Relaxed structures from a DFT study of these cases:
- Cu (Fm-3m)
- pseudomorphic Cu on Au(111)

They can include metastable forms and reference structures, such as a clean host or a free molecule. Learned potentials proposed many of the starting structures, and made any amorphous part.

Whole layers (Au8Cu), relaxed in r2SCAN+rVV10 with the first 2 atoms held:
9
Lattice="2.8996 0 0 1.4498 2.5112 0 0 0 38.6" pbc="T T F"
Au 1.45 0.837 2
Au 2.9 1.674 4.367
Au 0 0 6.729
Au 1.45 0.837 9.097
Au 2.9 1.675 11.467
Au 0 0.001 13.838
Au 1.45 0.837 16.204
Au 2.9 1.675 18.591
Cu 2.9 0 20.601

Whole layers (Au8Cu), relaxed in r2SCAN+rVV10 with the first 2 atoms held:
9
Lattice="2.8996 0 0 1.4498 2.5112 0 0 0 38.6" pbc="T T F"
Au 1.45 0.837 2
Au 2.9 1.674 4.367
Au 2.899 0 6.731
Au 1.448 0.836 9.1
Au 2.897 1.673 11.472
Au 4.345 2.51 13.845
Au 1.445 0.836 16.213
Au 2.894 1.672 18.617
Cu 1.444 0.835 20.638

Whole layers (Au8Cu), relaxed in PBEsol with the first 2 atoms held:
9
Lattice="2.8872 0 0 1.4436 2.5004 0 0 0 38.4352" pbc="T T F"
Au 1.444 0.834 1.992
Au 2.887 1.667 4.349
Au 0 0 6.7
Au 1.444 0.834 9.059
Au 2.887 1.667 11.419
Au 2.887 0 13.781
Au 1.444 0.834 16.137
Au 2.887 1.667 18.509
Cu 2.887 0 20.52

Whole layers (Au8Cu), relaxed in rev-vdW-DF2 with the first 2 atoms held:
9
Lattice="2.9225 0 0 1.4612 2.5309 0 0 0 38.9042" pbc="T T F"
Au 1.461 0.844 2.016
Au 2.922 1.687 4.402
Au 0 0 6.782
Au 1.461 0.844 9.17
Au 2.922 1.688 11.559
Au 0 0 13.95
Au 1.461 0.844 16.334
Au 2.922 1.688 18.735
Cu 0 0 20.774

Whole layers (Au8Cu), relaxed in RPBE with the first 2 atoms held:
9
Lattice="2.9686 0 0 1.4843 2.5709 0 0 0 39.5179" pbc="T T F"
Au 1.484 0.857 2.048
Au 2.969 1.714 4.471
Au 0 0 6.89
Au 1.484 0.857 9.314
Au 2.969 1.714 11.742
Au 0 0 14.172
Au 1.484 0.857 16.593
Au 2.969 1.714 19.035
Cu 0 0 21.101

Whole layers (Au8Cu2), relaxed in r2SCAN+rVV10 with the first 2 atoms held:
10
Lattice="2.8996 0 0 1.4498 2.5112 0 0 0 38.6" pbc="T T F"
Au 1.45 0.837 2
Au 2.9 1.674 4.367
Au 2.884 0.004 6.729
Au 1.416 0.846 9.108
Au 2.851 1.688 11.483
Au 2.839 0.019 13.861
Au 1.381 0.86 16.233
Au 2.827 1.698 18.626
Cu 2.826 0.025 20.673
Cu 1.376 0.862 22.42

Whole layers (Au8Cu2), relaxed in r2SCAN+rVV10 with the first 2 atoms held:
10
Lattice="2.8996 0 0 1.4498 2.5112 0 0 0 38.6" pbc="T T F"
Au 1.45 0.837 2
Au 2.9 1.674 4.367
Au 2.897 0.002 6.729
Au 1.444 0.84 9.107
Au 2.891 1.677 11.481
Au 2.889 0.003 13.858
Au 1.439 0.84 16.23
Au 2.891 1.675 18.624
Cu 2.892 0 20.68
Cu 2.892 1.674 22.436

Whole layers (Au8Cu2), relaxed in PBEsol with the first 2 atoms held:
10
Lattice="2.8872 0 0 1.4436 2.5004 0 0 0 38.4352" pbc="T T F"
Au 1.444 0.834 1.992
Au 2.887 1.667 4.349
Au 0.001 0.001 6.699
Au 1.446 0.835 9.064
Au 2.891 1.669 11.426
Au 0.005 0.002 13.792
Au 1.451 0.836 16.152
Au 2.895 1.669 18.528
Cu 0.008 0.002 20.578
Cu 1.452 0.836 22.338

Whole layers (Au8Cu2), relaxed in rev-vdW-DF2 with the first 2 atoms held:
10
Lattice="2.9225 0 0 1.4612 2.5309 0 0 0 38.9042" pbc="T T F"
Au 1.461 0.844 2.016
Au 2.922 1.687 4.402
Au 2.919 0.001 6.781
Au 1.454 0.846 9.177
Au 2.912 1.691 11.57
Au 2.909 0.005 13.966
Au 1.445 0.849 16.356
Au 2.905 1.693 18.764
Cu 2.904 0.006 20.835
Cu 1.443 0.85 22.618

Whole layers (Au8Cu2), relaxed in RPBE with the first 2 atoms held:
10
Lattice="2.9686 0 0 1.4843 2.5709 0 0 0 39.5179" pbc="T T F"
Au 1.484 0.857 2.048
Au 2.969 1.714 4.471
Au 4.449 2.57 6.888
Au 1.477 0.855 9.323
Au 2.959 1.711 11.755
Au 4.442 2.567 14.189
Au 1.472 0.852 16.618
Au 2.957 1.709 19.071
Cu 4.441 2.566 21.178
Cu 1.472 0.852 23.003

Whole layers (Au8Cu3), relaxed in r2SCAN+rVV10 with the first 2 atoms held:
11
Lattice="2.8996 0 0 1.4498 2.5112 0 0 0 38.6" pbc="T T F"
Au 1.45 0.837 2
Au 2.9 1.674 4.367
Au 1.458 2.502 6.73
Au 1.468 0.817 9.1
Au 2.925 1.646 11.471
Au 1.48 2.478 13.843
Au 1.483 0.801 16.215
Au 2.932 1.639 18.612
Cu 1.48 2.478 20.655
Cu 1.479 0.804 22.467
Cu 2.929 1.642 24.231

Whole layers (Au8Cu3), relaxed in r2SCAN+rVV10 with the first 2 atoms held:
11
Lattice="2.8996 0 0 1.4498 2.5112 0 0 0 38.6" pbc="T T F"
Au 1.45 0.837 2
Au 2.9 1.674 4.367
Au 1.452 2.509 6.73
Au 1.455 0.833 9.099
Au 2.908 1.669 11.47
Au 1.46 2.505 13.842
Au 1.461 0.83 16.215
Au 2.911 1.667 18.612
Cu 1.461 2.504 20.656
Cu 1.461 0.83 22.468
Cu 1.461 2.504 24.234

Whole layers (Au8Cu3), relaxed in PBEsol with the first 2 atoms held:
11
Lattice="2.8872 0 0 1.4436 2.5004 0 0 0 38.4352" pbc="T T F"
Au 1.444 0.834 1.992
Au 2.887 1.667 4.349
Au 1.447 2.494 6.7
Au 1.45 0.821 9.058
Au 2.897 1.649 11.419
Au 1.455 2.479 13.781
Au 1.457 0.809 16.142
Au 2.902 1.64 18.522
Cu 1.458 2.474 20.569
Cu 1.458 0.807 22.39
Cu 2.901 1.641 24.162

Whole layers (Au8Cu3), relaxed in rev-vdW-DF2 with the first 2 atoms held:
11
Lattice="2.9225 0 0 1.4612 2.5309 0 0 0 38.9042" pbc="T T F"
Au 1.461 0.844 2.016
Au 2.922 1.687 4.402
Au 2.92 0.003 6.782
Au 1.456 0.849 9.169
Au 2.916 1.695 11.558
Au 2.914 0.009 13.948
Au 1.451 0.854 16.338
Au 2.912 1.698 18.751
Cu 2.912 0.011 20.82
Cu 1.451 0.854 22.657
Cu 2.913 1.698 24.454

Whole layers (Au8Cu3), relaxed in RPBE with the first 2 atoms held:
11
Lattice="2.9686 0 0 1.4843 2.5709 0 0 0 39.5179" pbc="T T F"
Au 1.484 0.857 2.048
Au 2.969 1.714 4.471
Au 2.962 0.003 6.889
Au 1.471 0.863 9.313
Au 2.948 1.723 11.741
Au 2.942 0.013 14.169
Au 1.453 0.873 16.597
Au 2.934 1.732 19.054
Cu 2.933 0.019 21.161
Cu 1.448 0.876 23.05
Cu 2.933 1.733 24.889

Whole layers (Au8Cu), relaxed in r2SCAN+rVV10 with the first 2 atoms held:
9
Lattice="2.8996 0 0 1.4498 2.5112 0 0 0 38.6" pbc="T T F"
Au 1.45 0.837 2
Au 2.9 1.674 4.367
Au 1.45 2.51 6.733
Au 1.45 0.835 9.103
Au 2.9 1.671 11.475
Au 1.45 2.509 13.849
Au 1.45 0.834 16.235
Cu 2.9 1.671 18.261
Au 1.45 2.508 20.284

Whole layers (Au8Cu), relaxed in r2SCAN+rVV10 with the first 2 atoms held:
9
Lattice="2.8996 0 0 1.4498 2.5112 0 0 0 38.6" pbc="T T F"
Au 1.45 0.837 2
Au 2.9 1.674 4.367
Au 2.899 0 6.733
Au 1.448 0.837 9.103
Au 2.898 1.674 11.475
Au 2.897 0 13.85
Au 1.447 0.837 16.239
Cu 2.897 1.674 18.276
Au 1.448 0.837 20.314

Whole layers (Au8Cu), relaxed in PBEsol with the first 2 atoms held:
9
Lattice="2.8872 0 0 1.4436 2.5004 0 0 0 38.4352" pbc="T T F"
Au 1.444 0.834 1.992
Au 2.887 1.667 4.349
Au 2.887 0.001 6.703
Au 1.444 0.836 9.062
Au 2.887 1.671 11.424
Au 2.887 0.005 13.787
Au 1.444 0.839 16.162
Cu 2.887 1.673 18.196
Au 2.887 0.006 20.224

Whole layers (Au8Cu), relaxed in rev-vdW-DF2 with the first 2 atoms held:
9
Lattice="2.9225 0 0 1.4612 2.5309 0 0 0 38.9042" pbc="T T F"
Au 1.461 0.844 2.016
Au 2.922 1.687 4.402
Au 1.462 2.529 6.783
Au 1.462 0.839 9.17
Au 2.923 1.681 11.559
Au 1.462 2.523 13.95
Au 1.462 0.835 16.352
Cu 2.923 1.679 18.404
Au 1.462 2.522 20.454

Whole layers (Au8Cu), relaxed in RPBE with the first 2 atoms held:
9
Lattice="2.9686 0 0 1.4843 2.5709 0 0 0 39.5179" pbc="T T F"
Au 1.484 0.857 2.048
Au 2.969 1.714 4.471
Au 2.969 0.005 6.892
Au 1.484 0.868 9.317
Au 2.969 1.729 11.746
Au 2.969 0.018 14.177
Au 1.484 0.877 16.622
Cu 2.969 1.735 18.709
Au 2.969 0.021 20.797
